Relaxed point defects in ZnGa2TeS3 (P1)

Each is one defect in a periodic cell, named by the atoms that it adds and removes. Nearby atoms may have rearranged, and its site needn't be the most stable one. Unless it was free, the lattice is the bulk crystal's, which may come from another functional.

One S vacancy (Ga14S20Te7Zn7, charge +2), loosely relaxed in r2SCAN:
48
Lattice="2.831 8.326 5.4417 -8.3772 2.6534 5.569 -0.2855 -5.3536 10.7281" pbc="T T T"
S 1.288 4.234 4.088
Ga -0.024 5.667 5.398
Ga 0.303 -0.327 5.647
Zn -3.352 3.013 5.754
S -4.415 1.312 6.796
S 1.335 6.955 6.75
Te -1.496 -1.498 6.913
Te -1.291 3.982 6.928
Te -6.885 3.958 7.058
Ga -3.024 0.162 8.215
Ga -2.918 5.587 8.233
S -4.315 -1.324 9.405
S -1.648 1.573 9.359
S -4.247 4.155 9.45
S 1.307 4.245 9.377
S -7.136 1.339 9.457
S -1.55 6.957 9.459
S -4.158 9.681 9.553
Zn -0.257 0.213 10.622
Ga -2.967 -2.613 10.742
Zn -0.208 5.474 10.689
Zn -5.746 -0.095 10.779
Ga -2.894 2.886 10.811
Zn -5.692 5.365 10.831
Ga -2.85 8.293 10.826
S -1.704 -1.099 12.01
S -7.202 -1.332 12.149
S -1.585 4.242 12.123
S -7.128 4.085 12.228
Te 1.331 1.435 12.295
Te -4.215 1.314 12.385
Te -4.13 6.716 12.432
Ga -0.041 -2.046 13.095
Ga -5.948 -2.59 13.595
Ga -0.299 3.001 13.56
Ga -5.757 2.913 13.714
Ga -5.763 8.287 13.681
S -4.597 -1.15 14.823
S -1.638 1.606 14.815
S 1.105 4.353 14.802
S -7.174 1.53 14.889
S -4.393 4.276 14.941
Zn 2.42 2.884 16.061
Ga -5.818 0.244 16.198
Zn -3.02 2.866 16.265
Ga -5.689 5.632 16.287
S -4.477 1.528 17.559
Te -1.367 4.195 17.893

One S vacancy (Ga14S20Te7Zn7, charge -2), relaxed in r2SCAN:
48
Lattice="2.831 8.326 5.4417 -8.3772 2.6534 5.569 -0.2855 -5.3536 10.7281" pbc="T T T"
Ga -0.005 2.85 2.739
S -1.399 1.455 3.959
S 1.291 4.215 4.084
Ga -0.084 0.151 5.306
Zn -2.831 2.759 5.377
Ga 0.04 5.596 5.465
Zn -8.277 2.683 5.557
S 1.135 1.572 6.646
S 1.441 6.993 6.728
S -4.227 1.443 6.835
Te -1.365 -1.439 6.922
Te -6.616 4.206 6.939
Te -1.556 4.339 7.015
Ga -2.969 0.14 8.223
Ga -3.441 6.221 8.207
S 1.305 4.301 9.388
S -4.314 -1.286 9.464
S -7.169 1.423 9.525
S -1.618 1.494 9.488
S -4.227 4.161 9.604
S -1.459 7.034 9.608
S -4.114 9.627 9.634
Zn -0.277 -0.008 10.698
Ga -3.039 -2.729 10.755
Zn -5.824 -0.036 10.82
Zn -0.181 5.553 10.789
Ga -2.905 2.882 10.862
Zn -5.686 5.397 10.88
Ga -2.658 8.378 10.95
S -7.219 -1.425 12.132
S -1.707 -1.333 12.058
S -1.473 4.153 12.177
Te 1.433 1.299 12.268
Te -4.275 1.325 12.44
Te -4.083 6.795 12.474
Ga -5.926 -2.724 13.559
Ga -5.985 2.934 13.595
Ga -0.183 2.889 13.581
Ga -5.709 8.361 13.731
S -4.532 -1.373 14.713
S -7.203 1.478 14.836
S -1.535 1.5 14.759
S -4.518 4.21 14.825
S 1.144 4.307 14.824
Ga -5.305 0.584 16.023
Zn -3.483 2.366 16.028
Ga -5.718 5.588 16.224
Te -1.705 3.935 17.586

One S vacancy (Ga14S20Te7Zn7, charge +1, atomic moments summing to 0.5 μB), relaxed in r2SCAN:
48
Lattice="2.831 8.326 5.4417 -8.3772 2.6534 5.569 -0.2855 -5.3536 10.7281" pbc="T T T"
Ga 0.097 3.009 2.603
S 1.304 4.216 4.059
Ga -0.027 0.185 5.206
Ga 0.007 5.63 5.389
Zn -3.306 2.985 5.73
S 1.355 6.939 6.719
Te -1.381 -1.375 6.816
S -4.376 1.306 6.796
Te -1.277 3.969 6.942
Te -6.848 3.893 7.043
Ga -2.999 0.094 8.199
Ga -2.908 5.574 8.242
S -1.648 1.508 9.408
S 1.316 4.274 9.383
S -4.321 -1.308 9.451
S -7.161 1.36 9.468
S -4.233 4.163 9.477
S -1.54 6.949 9.464
S -4.142 9.668 9.549
Zn -0.254 0.147 10.694
Ga -2.966 -2.609 10.759
Zn -5.804 -0.029 10.801
Ga -2.882 2.87 10.819
Zn -0.156 5.528 10.753
Ga -2.82 8.301 10.835
Zn -5.688 5.391 10.878
S -1.668 -1.204 12.088
S -1.56 4.237 12.121
S -7.213 -1.345 12.158
S -7.11 4.127 12.213
Te 1.348 1.421 12.308
Te -4.21 1.31 12.397
Te -4.097 6.734 12.442
Ga -5.944 -2.596 13.589
Ga -0.277 3 13.559
Ga -5.814 2.903 13.663
Ga -5.719 8.318 13.695
S -4.604 -1.161 14.837
S -1.612 1.605 14.828
S 1.111 4.386 14.781
S -7.193 1.511 14.896
S -4.424 4.246 14.934
Zn 2.426 2.898 16.037
Ga -5.848 0.237 16.218
Zn -3.035 2.859 16.251
Ga -5.698 5.629 16.277
S -4.469 1.509 17.561
Te -1.378 4.178 17.883

One S vacancy (Ga14S20Te7Zn7, charge -1, atomic moments summing to 0.6 μB), loosely relaxed in r2SCAN:
48
Lattice="2.831 8.326 5.4417 -8.3772 2.6534 5.569 -0.2855 -5.3536 10.7281" pbc="T T T"
Ga -0.041 2.864 2.729
S -1.409 1.449 3.948
S 1.289 4.24 4.037
Ga -0.077 0.154 5.293
Zn -2.861 2.722 5.348
Ga 0.079 5.629 5.435
S 1.428 7.007 6.732
S -4.256 1.42 6.791
Te -1.373 -1.426 6.908
Te -6.667 4.181 6.955
Te -1.391 4.176 6.983
Ga -2.995 0.138 8.205
Ga -3.062 5.861 8.203
S -4.336 -1.279 9.448
S 1.319 4.3 9.396
S -7.171 1.424 9.512
S -1.633 1.502 9.455
S -4.216 4.215 9.536
S -1.482 7.013 9.578
S -4.128 9.647 9.604
Zn -0.285 0.007 10.68
Ga -3.057 -2.701 10.753
Zn -5.831 -0.033 10.816
Ga -2.889 2.897 10.829
Zn -5.705 5.444 10.846
Zn -0.163 5.53 10.792
Ga -2.728 8.372 10.929
S -1.718 -1.306 12.045
S -7.226 -1.392 12.153
S -7.197 4.21 12.19
S -1.503 4.172 12.17
Te 1.38 1.323 12.28
Te -4.26 1.352 12.399
Te -4.101 6.775 12.47
Ga -5.918 -2.652 13.594
Ga -5.946 2.938 13.611
Ga -0.246 2.893 13.607
Ga -5.713 8.368 13.725
S -4.519 -1.289 14.767
S -7.179 1.483 14.847
S -1.597 1.504 14.824
S 1.1 4.319 14.815
S -4.501 4.195 14.888
Ga -5.374 0.572 16.142
Zn -3.492 2.402 16.167
Zn -8.609 -2.663 16.253
Ga -5.717 5.596 16.262
Te -1.697 3.99 17.639

One Te vacancy (Ga14S21Te6Zn7, charge +2), relaxed in r2SCAN:
48
Lattice="2.831 8.326 5.4417 -8.3772 2.6534 5.569 -0.2855 -5.3536 10.7281" pbc="T T T"
Ga -0.43 3.12 3.124
S 1.252 4.246 4.037
S -1.46 1.394 4.054
Ga -0.009 0.09 5.358
Zn -2.903 2.635 5.544
Ga -0.01 5.65 5.47
S -4.363 1.404 6.846
S 1.337 6.998 6.772
Te -1.391 -1.446 6.92
Te -1.273 4.03 7.031
Ga -3.012 0.12 8.194
Ga -2.905 5.589 8.29
S -4.335 -1.304 9.433
S -7.152 1.482 9.446
S -1.617 1.484 9.42
S -4.308 4.176 9.428
S 1.327 4.314 9.389
S -1.536 6.983 9.503
S -4.081 9.731 9.611
Ga -3.03 -2.661 10.732
Zn -5.821 0.007 10.742
Zn -0.17 0.124 10.673
Ga -2.894 2.889 10.753
Zn -0.158 5.534 10.766
Zn -5.715 5.415 10.864
Ga -2.757 8.346 10.918
S -1.474 -1.42 11.946
S -7.223 -1.298 12.137
S -1.604 4.238 12.103
S -7.133 4.153 12.235
Te -4.185 1.302 12.345
Te 1.367 1.418 12.307
Te -4.131 6.782 12.438
Ga -5.96 -2.549 13.54
Ga -0.336 2.965 13.504
Ga -5.783 2.918 13.59
Ga -5.699 8.368 13.735
S -1.633 1.563 14.828
S 1.073 4.321 14.767
S -4.511 -1.307 14.894
S -7.096 1.439 14.855
S -4.449 4.268 14.893
Zn 2.195 2.598 15.791
Ga -5.379 0.463 15.897
Zn -3.059 2.899 16.178
Ga -5.707 5.652 16.269
S -4.487 1.552 17.601
Te -1.477 4.152 17.822

One Te vacancy (Ga14S21Te6Zn7, charge -2), loosely relaxed in r2SCAN:
48
Lattice="2.831 8.326 5.4417 -8.3772 2.6534 5.569 -0.2855 -5.3536 10.7281" pbc="T T T"
Zn -0.143 0.335 0.435
Ga -0.098 2.181 2.188
S 1.189 3.911 3.731
S -1.491 1.361 4.053
Ga 0.1 5.399 5.16
Ga -0.101 0.138 5.319
Zn -2.913 2.729 5.33
S 1.321 6.819 6.601
S -4.319 1.454 6.796
Te -1.249 4.034 6.919
Te -1.367 -1.433 6.976
Ga -3.003 0.193 8.168
Ga -2.821 5.695 8.196
S -4.381 -1.208 9.377
S -7.236 1.439 9.432
S -1.61 1.518 9.442
S -4.179 4.213 9.389
S 1.325 4.3 9.446
S -1.527 7.055 9.547
S -4.169 10.022 9.86
Ga -3.031 -2.491 10.724
Zn -0.211 0.057 10.68
Zn -5.739 5.439 10.692
Zn -5.851 0.05 10.753
Ga -2.885 2.908 10.781
Zn -0.152 5.602 10.809
Ga -2.834 8.462 10.901
S -1.589 -1.307 12.016
S -7.174 -1.322 12.147
S -7.057 4.106 12.149
S -1.536 4.223 12.135
Te 1.401 1.412 12.337
Te -4.214 1.336 12.36
Te -4.159 6.776 12.373
Ga -0.219 2.991 13.591
Ga -5.881 -2.483 13.714
Ga -5.862 2.872 13.698
Ga -5.781 8.335 13.674
S -1.562 1.553 14.771
S -4.517 -1.133 14.887
S -4.426 4.26 14.888
S 1.074 4.396 14.878
S -7.113 1.501 14.955
Zn -3.042 2.796 16.192
Ga -5.658 5.622 16.302
Ga -6.064 -0.092 16.689
S -4.388 1.59 17.598
Te -1.509 4.241 17.764

One Te vacancy (Ga14S21Te6Zn7, charge +1, atomic moments summing to 0.6 μB), relaxed in r2SCAN:
48
Lattice="2.831 8.326 5.4417 -8.3772 2.6534 5.569 -0.2855 -5.3536 10.7281" pbc="T T T"
Ga -0.875 3.533 3.302
S -1.458 1.381 4.086
S 1.228 4.288 4.055
Ga -0.041 0.125 5.361
Zn -2.86 2.551 5.543
Ga 0.052 5.646 5.489
S 1.348 7.043 6.812
Te -1.391 -1.451 6.944
S -4.388 1.412 6.869
Te -1.283 4.049 7.045
Ga -3.036 0.107 8.187
Ga -2.91 5.601 8.293
S -1.635 1.477 9.393
S -4.324 4.202 9.429
S 1.343 4.333 9.397
S -4.315 -1.316 9.464
S -7.147 1.48 9.488
S -1.544 6.995 9.515
S -4.09 9.726 9.601
Zn -0.257 0.069 10.645
Ga -2.926 -2.65 10.709
Ga -2.918 2.882 10.716
Zn -5.822 0 10.757
Zn -5.777 5.474 10.829
Zn -0.154 5.548 10.775
Ga -2.768 8.358 10.927
S -1.016 -1.873 11.686
S -7.228 -1.304 12.144
S -1.617 4.216 12.066
Te 1.32 1.384 12.248
S -7.094 4.142 12.24
Te -4.134 1.265 12.334
Te -4.141 6.783 12.435
Ga -0.379 2.91 13.47
Ga -5.953 -2.538 13.559
Ga -5.718 2.917 13.568
Ga -5.681 8.397 13.743
S 1.035 4.241 14.688
S -7.046 1.48 14.801
S -1.64 1.559 14.872
S -4.413 4.279 14.897
S -4.548 -1.316 14.965
Zn 2.189 2.603 15.796
Ga -5.419 0.47 15.934
Zn -3.035 2.921 16.212
Ga -5.711 5.639 16.266
S -4.489 1.579 17.615
Te -1.441 4.208 17.824

One Te vacancy (Ga14S21Te6Zn7, charge -1, atomic moments summing to 0.6 μB), loosely relaxed in r2SCAN:
48
Lattice="2.831 8.326 5.4417 -8.3772 2.6534 5.569 -0.2855 -5.3536 10.7281" pbc="T T T"
Zn -0.059 0.335 0.384
Ga 0.011 2.286 2.24
S 1.232 3.954 3.764
S -1.441 1.369 3.983
Ga 0.127 5.454 5.19
Ga -0.085 0.137 5.299
Zn -2.856 2.695 5.32
S 1.347 6.885 6.627
S -4.301 1.453 6.766
Te -1.381 -1.42 6.942
Te -1.232 4.034 6.911
Ga -3.008 0.188 8.167
Ga -2.841 5.624 8.22
S -4.375 -1.217 9.388
S -7.217 1.444 9.429
S -1.611 1.508 9.447
S -4.202 4.175 9.416
S 1.315 4.318 9.43
S -1.562 7.035 9.526
S -4.188 9.993 9.848
Ga -3.044 -2.51 10.738
Zn -5.852 0.043 10.749
Zn -0.257 0.064 10.736
Zn -5.74 5.422 10.733
Ga -2.877 2.891 10.802
Zn -0.17 5.596 10.797
Ga -2.834 8.444 10.907
S -7.205 -1.312 12.142
S -1.616 -1.323 12.06
S -1.544 4.227 12.146
S -7.078 4.097 12.186
Te 1.387 1.419 12.342
Te -4.211 1.309 12.375
Te -4.154 6.766 12.387
Ga -0.23 3 13.606
Ga -5.95 -2.511 13.679
Ga -5.847 2.857 13.685
Ga -5.767 8.349 13.675
S -1.571 1.567 14.801
S -4.559 -1.17 14.906
S -4.456 4.245 14.899
S 1.084 4.399 14.899
S -7.156 1.476 14.962
Zn -3.079 2.802 16.194
Ga -5.696 5.634 16.295
Ga -5.921 0.066 16.438
S -4.444 1.53 17.601
Te -1.538 4.226 17.784

One Zn vacancy (Ga14S21Te7Zn6, charge -2), relaxed in r2SCAN:
48
Lattice="2.831 8.326 5.4417 -8.3772 2.6534 5.569 -0.2855 -5.3536 10.7281" pbc="T T T"
Ga -0.076 2.927 2.84
S -1.403 1.448 4.037
S 1.262 4.294 3.978
Ga 0.072 5.613 5.333
Ga -0.011 0.176 5.396
Zn -2.861 2.694 5.423
S 1.333 6.995 6.723
S -4.286 1.385 6.765
Te -1.398 -1.446 6.902
Te -1.251 4.073 6.955
Te -6.859 3.958 7.116
Ga -3.008 0.119 8.176
Ga -2.892 5.551 8.303
S -4.366 -1.298 9.394
S -1.618 1.454 9.433
S 1.331 4.325 9.389
S -7.216 1.405 9.527
S -4.202 4.22 9.526
S -1.522 7.005 9.491
S -4.114 9.709 9.586
Ga -3.001 -2.592 10.721
Zn -0.25 0.047 10.715
Ga -2.894 2.9 10.745
Zn -0.166 5.559 10.75
Zn -5.817 -0.003 10.766
Ga -2.809 8.312 10.938
S -1.674 -1.271 12.042
S -7.201 -1.354 12.135
S -1.537 4.211 12.111
S -7.122 4.144 12.249
Te 1.365 1.402 12.3
Te -4.282 6.743 12.263
Te -4.212 1.322 12.364
Ga -5.932 -2.572 13.612
Ga -5.898 2.883 13.606
Ga -0.28 2.974 13.555
Ga -5.68 8.343 13.647
S -1.628 1.623 14.829
S 1.093 4.345 14.805
S -4.543 -1.229 14.873
S -7.143 1.434 14.939
S -4.488 4.231 14.888
Zn 2.476 2.934 16.117
Zn -3.117 2.846 16.188
Ga -5.786 0.151 16.27
Ga -5.726 5.63 16.254
S -4.443 1.486 17.569
Te -1.492 4.179 17.769

One Zn vacancy (Ga14S21Te7Zn6, charge -1, atomic moments summing to 0.6 μB), relaxed in r2SCAN:
48
Lattice="2.831 8.326 5.4417 -8.3772 2.6534 5.569 -0.2855 -5.3536 10.7281" pbc="T T T"
Ga -0.046 2.932 2.852
S -1.384 1.459 4.035
S 1.311 4.343 3.991
Ga 0.045 5.616 5.345
Ga -0.007 0.169 5.388
Zn -2.864 2.686 5.418
S 1.365 6.962 6.715
S -4.304 1.364 6.766
Te -1.384 -1.451 6.902
Te -1.251 4.053 6.962
Te -6.843 3.965 7.12
Ga -3.005 0.106 8.173
Ga -2.889 5.566 8.271
S -4.387 -1.3 9.388
S -1.636 1.471 9.412
S 1.327 4.289 9.401
S -7.189 1.377 9.526
S -4.203 4.282 9.546
S -1.496 6.995 9.472
S -4.142 9.676 9.583
Ga -3.003 -2.593 10.737
Zn -0.279 0.045 10.689
Ga -2.912 2.903 10.737
Zn -5.802 -0.014 10.807
Zn -0.154 5.554 10.757
Ga -2.766 8.323 10.878
S -1.667 -1.266 12.059
S -1.567 4.238 12.107
S -7.197 -1.367 12.165
S -7.115 4.143 12.235
Te -4.328 6.681 12.216
Te 1.319 1.414 12.289
Te -4.195 1.326 12.378
Ga -5.924 -2.599 13.626
Ga -5.894 2.889 13.606
Ga -0.304 2.997 13.562
Ga -5.714 8.345 13.708
S -1.636 1.624 14.827
S 1.084 4.35 14.81
S -4.547 -1.241 14.875
S -7.142 1.45 14.935
S -4.478 4.261 14.872
Zn 2.486 2.952 16.12
Zn -3.121 2.855 16.183
Ga -5.786 0.16 16.26
Ga -5.707 5.621 16.28
S -4.457 1.508 17.561
Te -1.484 4.162 17.769

One Ga vacancy (Ga13S21Te7Zn7, charge -3), loosely relaxed in r2SCAN:
48
Lattice="2.831 8.326 5.4417 -8.3772 2.6534 5.569 -0.2855 -5.3536 10.7281" pbc="T T T"
Ga -0.225 2.87 2.847
S -1.454 1.513 4.025
S 1.275 4.233 4.009
Zn -2.884 2.652 5.33
Ga 0.078 5.585 5.426
Te -1.325 -1.22 6.705
S 1.405 6.913 6.744
S -4.342 1.42 6.769
Te -1.302 4.031 6.975
Te -6.901 3.982 7.119
Ga -2.987 0.032 8.086
Ga -2.901 5.598 8.264
S -4.346 -1.303 9.436
S -1.682 1.493 9.399
S 1.325 4.267 9.401
S -4.233 4.197 9.503
S -1.544 6.962 9.507
S -7.213 1.368 9.554
S -4.135 9.677 9.567
Zn -0.263 0.105 10.626
Ga -2.972 -2.579 10.725
Zn -5.842 0.03 10.722
Ga -2.895 2.852 10.807
Zn -5.818 5.373 10.926
Zn -0.06 5.601 10.859
Ga -2.768 8.363 10.899
S -1.637 -1.212 11.99
S -1.535 4.198 12.118
S -7.197 -1.348 12.175
Te 1.345 1.4 12.278
S -7.144 4.158 12.267
Te -4.217 1.324 12.409
Te -4.125 6.753 12.385
Ga -5.929 -2.585 13.605
Ga -5.852 3.007 13.585
Ga -0.262 2.974 13.564
Ga -5.619 8.349 13.793
S 1.118 4.339 14.806
S -4.606 -1.202 14.878
S -7.139 1.52 14.881
S -1.577 1.579 14.852
S -4.424 4.261 14.945
Zn 2.475 2.917 16.127
Ga -5.877 0.177 16.236
Zn -3.078 2.847 16.212
Ga -5.695 5.652 16.286
S -4.477 1.492 17.545
Te -1.458 4.167 17.787

One Ga vacancy (Ga13S21Te7Zn7, charge -2, atomic moments summing to 0.6 μB), loosely relaxed in r2SCAN:
48
Lattice="2.831 8.326 5.4417 -8.3772 2.6534 5.569 -0.2855 -5.3536 10.7281" pbc="T T T"
Ga -0.22 2.781 2.9
S -1.559 1.421 4.04
S 1.252 4.18 4.023
Zn -2.91 2.686 5.344
Ga 0.064 5.583 5.406
Te -1.242 -1.176 6.648
S 1.391 6.922 6.709
S -4.32 1.396 6.773
Te -1.306 4.029 6.969
Te -6.893 3.939 7.134
Ga -2.961 0.091 8.115
Ga -2.898 5.597 8.266
S -4.303 -1.293 9.403
S -1.631 1.495 9.426
S 1.313 4.258 9.388
S -4.222 4.196 9.509
S -1.53 6.988 9.492
S -7.303 1.381 9.587
S -4.134 9.691 9.558
Ga -2.969 -2.572 10.743
Zn -5.833 0.056 10.676
Zn -0.254 0.086 10.695
Ga -2.876 2.867 10.811
Zn -0.069 5.596 10.8
Zn -5.806 5.354 10.942
Ga -2.779 8.364 10.887
S -7.197 -1.325 12.141
S -1.63 -1.261 12.057
S -1.507 4.232 12.114
Te 1.363 1.408 12.307
S -7.144 4.146 12.285
Te -4.214 1.323 12.389
Te -4.119 6.762 12.393
Ga -5.939 -2.56 13.6
Ga -5.85 2.988 13.602
Ga -0.25 2.994 13.567
Ga -5.648 8.347 13.76
S -1.576 1.588 14.832
S 1.131 4.399 14.776
S -4.617 -1.187 14.884
S -7.16 1.512 14.901
S -4.418 4.252 14.938
Zn 2.472 2.934 16.1
Zn -3.085 2.819 16.199
Ga -5.885 0.175 16.262
Ga -5.691 5.641 16.274
S -4.48 1.496 17.561
Te -1.484 4.181 17.77

One interstitial S atom (Ga14S22Te7Zn7, charge -2), loosely relaxed in r2SCAN:
50
Lattice="2.831 8.326 5.4417 -8.3772 2.6534 5.569 -0.2855 -5.3536 10.7281" pbc="T T T"
Ga 0.012 2.859 2.782
S -1.438 1.577 3.975
S 1.319 4.276 4.039
Zn -2.911 2.839 5.229
Ga -0.331 0.192 5.435
Ga 0.034 5.637 5.384
S -4.171 1.394 6.437
S 1.292 6.99 6.708
Te -1.347 4.083 6.924
Te -1.584 -1.323 7.075
Te -6.749 3.862 7.168
Ga 2.405 5.719 8.234
Ga -2.845 5.761 8.234
Ga -3.245 0.304 8.437
S -4.814 1.618 9.447
S 1.137 4.224 9.434
S -4.276 -1.571 9.549
S -1.499 1.539 9.472
S -1.447 7.035 9.494
S -4.184 9.649 9.511
S -4.115 4.571 9.629
S -7.679 1.388 9.686
Ga -3.109 2.685 10.729
Ga -2.866 -2.716 10.814
Zn -0.24 0.13 10.754
Ga -2.769 8.393 10.817
Zn -5.497 -0.035 10.911
Zn -0.227 5.549 10.892
Zn -5.727 5.556 10.977
Zn -5.551 10.876 10.984
S -7.203 -1.257 12.115
S -1.591 -1.277 12.099
S -1.626 4.194 12.149
S -7.14 4.117 12.213
Te 1.378 1.454 12.335
Te -4.145 6.947 12.547
Te -4.081 1.304 12.789
Ga -6.01 -2.583 13.546
Ga -0.256 3.062 13.542
Ga -5.881 2.881 13.682
S -4.679 -1.185 14.798
S -1.536 1.651 14.841
S 1.218 4.298 14.848
S -4.535 4.331 14.896
S -7.207 1.478 14.969
Zn -3.105 2.911 16.104
Ga -5.841 0.163 16.264
Ga -5.744 5.711 16.294
S -4.461 1.562 17.481
Te -1.518 4.133 17.815

One interstitial S atom (Ga14S22Te7Zn7, charge -1, atomic moments summing to 0.7 μB), relaxed in r2SCAN:
50
Lattice="2.831 8.326 5.4417 -8.3772 2.6534 5.569 -0.2855 -5.3536 10.7281" pbc="T T T"
Ga -0.069 2.845 2.786
S -1.46 1.526 4.033
S 1.279 4.249 4.006
Ga 0.003 5.632 5.337
Ga -0.248 0.124 5.403
Zn -2.919 2.773 5.36
Zn 2.794 8.244 5.408
S -4.282 1.436 6.655
S 1.252 6.987 6.673
Te -1.315 4.11 6.941
Te -1.561 -1.303 7.069
Te -6.802 3.884 7.174
Ga 2.357 5.661 8.16
Ga -2.781 5.838 8.226
Ga -3.242 0.338 8.485
S -1.461 1.541 9.441
S 1.118 4.209 9.444
S -4.333 -1.528 9.456
S -4.045 4.559 9.536
S -1.41 7.112 9.533
S -4.156 9.68 9.548
S -7.635 1.296 9.591
S -4.776 1.723 9.752
Zn -0.203 0.094 10.721
Ga -2.889 2.829 10.747
Ga -2.917 -2.669 10.769
Zn -5.728 -0.131 10.786
Zn -5.703 5.502 10.878
Zn -0.193 5.59 10.886
Ga -2.779 8.4 10.877
S -1.612 -1.269 12.054
S -7.247 -1.285 12.157
S -7.06 4.047 12.153
S -1.625 4.246 12.172
Te 1.357 1.437 12.343
Te -4.187 6.896 12.501
Te -4.058 1.236 12.65
Ga -5.977 -2.558 13.587
Ga -0.272 3.045 13.551
Ga -5.826 2.842 13.672
S -1.618 1.657 14.812
S 1.172 4.312 14.835
S -4.621 -1.191 14.864
S -7.16 1.447 14.946
S -4.519 4.324 14.882
Zn -3.108 2.947 16.145
Ga -5.818 0.168 16.304
Ga -5.766 5.677 16.291
S -4.457 1.597 17.509
Te -1.504 4.179 17.806

One interstitial Te atom (Ga14S21Te8Zn7, charge -2), relaxed in r2SCAN:
50
Lattice="2.831 8.326 5.4417 -8.3772 2.6534 5.569 -0.2855 -5.3536 10.7281" pbc="T T T"
Ga -0.189 2.81 2.845
S -1.541 1.419 4.086
S 0.988 4.224 4.203
Ga -0.113 0.155 5.347
Zn -2.901 2.725 5.577
Ga -0.348 5.425 5.692
S 1.172 6.924 6.708
S -4.421 1.343 6.765
Te -1.49 -1.415 6.857
Te -7.107 3.821 7.057
Te -1.256 3.592 7.41
Ga -2.965 5.536 8.114
Ga -3.145 0.092 8.186
S -1.661 -3.725 9.346
S 1.387 4.386 9.35
S -1.62 7.052 9.342
S -4.446 -1.306 9.458
S -7.23 1.435 9.547
S -1.854 1.32 9.631
S -4.359 4.103 9.557
S -4.235 9.723 9.556
Zn -0.195 5.685 10.539
Ga -2.98 -2.492 10.792
Zn -5.825 0.047 10.842
Zn -0.266 0.078 10.795
Zn -5.82 5.443 10.811
Ga -2.847 8.348 10.784
Ga -3.011 2.894 10.895
S -1.646 4.487 11.896
S -7.219 -1.296 12.167
S -1.681 -1.191 12.173
Te 1.269 1.723 12.153
S -7.122 4.073 12.251
Te -4.203 6.837 12.376
Te -4.214 1.257 12.522
Ga -0.211 3.466 13.317
Ga -5.969 -2.576 13.621
Ga -5.762 8.465 13.628
Ga -5.887 2.817 13.711
S -1.3 1.953 14.389
S -4.462 4.273 14.794
S -7.312 1.464 14.894
S -4.669 -1.264 14.972
Zn -2.799 2.97 15.813
Zn 2.203 2.888 16.031
Ga -5.607 5.702 16.178
Ga -6.016 0.121 16.306
S -2.75 0.832 16.599
Te -1.508 4.237 17.726
Te -5.292 1.674 18.169

One interstitial Te atom (Ga14S21Te8Zn7, charge -1, atomic moments summing to 0.6 μB), loosely relaxed in r2SCAN:
50
Lattice="2.831 8.326 5.4417 -8.3772 2.6534 5.569 -0.2855 -5.3536 10.7281" pbc="T T T"
Ga -0.184 2.821 2.811
S -1.535 1.43 4.055
S 1.044 4.22 4.133
Ga -0.129 0.138 5.324
Zn -2.95 2.716 5.505
Ga -0.393 5.634 5.516
S 1.158 6.955 6.706
S -4.416 1.36 6.761
Te -1.461 -1.407 6.904
Te -7.072 3.802 7.087
Te -1.199 3.662 7.196
Ga -3.113 0.136 8.178
Ga -2.89 5.452 8.246
S -4.413 -1.277 9.435
S 1.311 4.361 9.375
S -1.593 7.007 9.416
S -7.27 1.395 9.525
S -1.757 1.427 9.524
S -4.305 4.074 9.57
S -4.224 9.73 9.568
Zn -0.277 0.091 10.722
Zn -0.195 5.652 10.677
Ga -2.991 -2.493 10.778
Zn -5.83 0.039 10.816
Zn -5.806 5.434 10.804
Ga -2.851 8.35 10.812
Ga -2.955 2.855 10.909
S -1.636 4.405 12.035
S -7.239 -1.295 12.146
S -1.669 -1.185 12.115
Te 1.28 1.657 12.15
S -7.115 4.053 12.214
Te -4.215 6.829 12.384
Te -4.209 1.236 12.498
Ga -0.172 3.332 13.396
Ga -5.993 -2.55 13.621
Ga -5.826 8.422 13.631
Ga -5.874 2.81 13.677
S -1.368 1.824 14.476
S -4.489 4.302 14.773
S 1.157 4.546 14.807
S -7.273 1.458 14.898
S -4.685 -1.234 14.964
Zn -2.843 3.073 15.836
Zn 2.25 2.885 16.066
Ga -5.644 5.707 16.18
Ga -6.029 0.117 16.329
S -3.001 0.985 16.705
Te -1.515 4.259 17.745
Te -5.204 1.679 18.221

One interstitial Zn atom (Ga14S21Te7Zn8, charge +2), relaxed in r2SCAN:
50
Lattice="2.831 8.326 5.4417 -8.3772 2.6534 5.569 -0.2855 -5.3536 10.7281" pbc="T T T"
Ga -0.147 2.948 2.861
S -1.396 1.437 4.047
S 1.311 4.26 4.025
Ga -0.019 0.185 5.388
Zn -2.825 2.758 5.411
Ga 0.048 5.627 5.423
S 1.39 6.969 6.745
S -4.226 1.33 6.802
Te -7.037 4.128 6.847
Te -1.327 -1.474 6.883
Te -1.228 4.022 7.024
Ga -2.878 5.615 8.185
Ga -2.898 0.04 8.259
Zn -5.521 2.637 8.273
S -4.29 -1.335 9.438
S -1.566 1.487 9.421
S 1.403 4.325 9.408
S -4.22 4.154 9.536
S -1.542 6.951 9.497
S -4.105 9.657 9.548
S -7.085 1.387 9.56
Zn -0.191 0.061 10.718
Zn -0.134 5.528 10.746
Ga -2.937 -2.638 10.775
Ga -2.818 8.311 10.85
Zn -5.707 -0.123 10.867
Ga -2.791 2.792 10.865
Zn -5.754 5.498 10.904
S -1.643 -1.224 12.067
S -1.54 4.23 12.115
S -7.178 -1.346 12.19
Te 1.381 1.415 12.296
S -7.084 4.164 12.268
Te -4.168 1.29 12.429
Te -4.052 6.736 12.465
Ga -5.881 -2.609 13.585
Ga -0.27 2.963 13.552
Ga -5.773 2.901 13.669
Ga -5.683 8.332 13.666
S -4.502 -1.245 14.85
S -1.586 1.557 14.824
S 1.106 4.347 14.769
S -7.112 1.477 14.88
S -4.399 4.267 14.899
Zn 2.396 2.815 15.958
Ga -5.679 0.237 16.142
Zn -3.027 2.852 16.179
Ga -5.65 5.622 16.292
S -4.462 1.543 17.56
Te -1.424 4.131 17.8
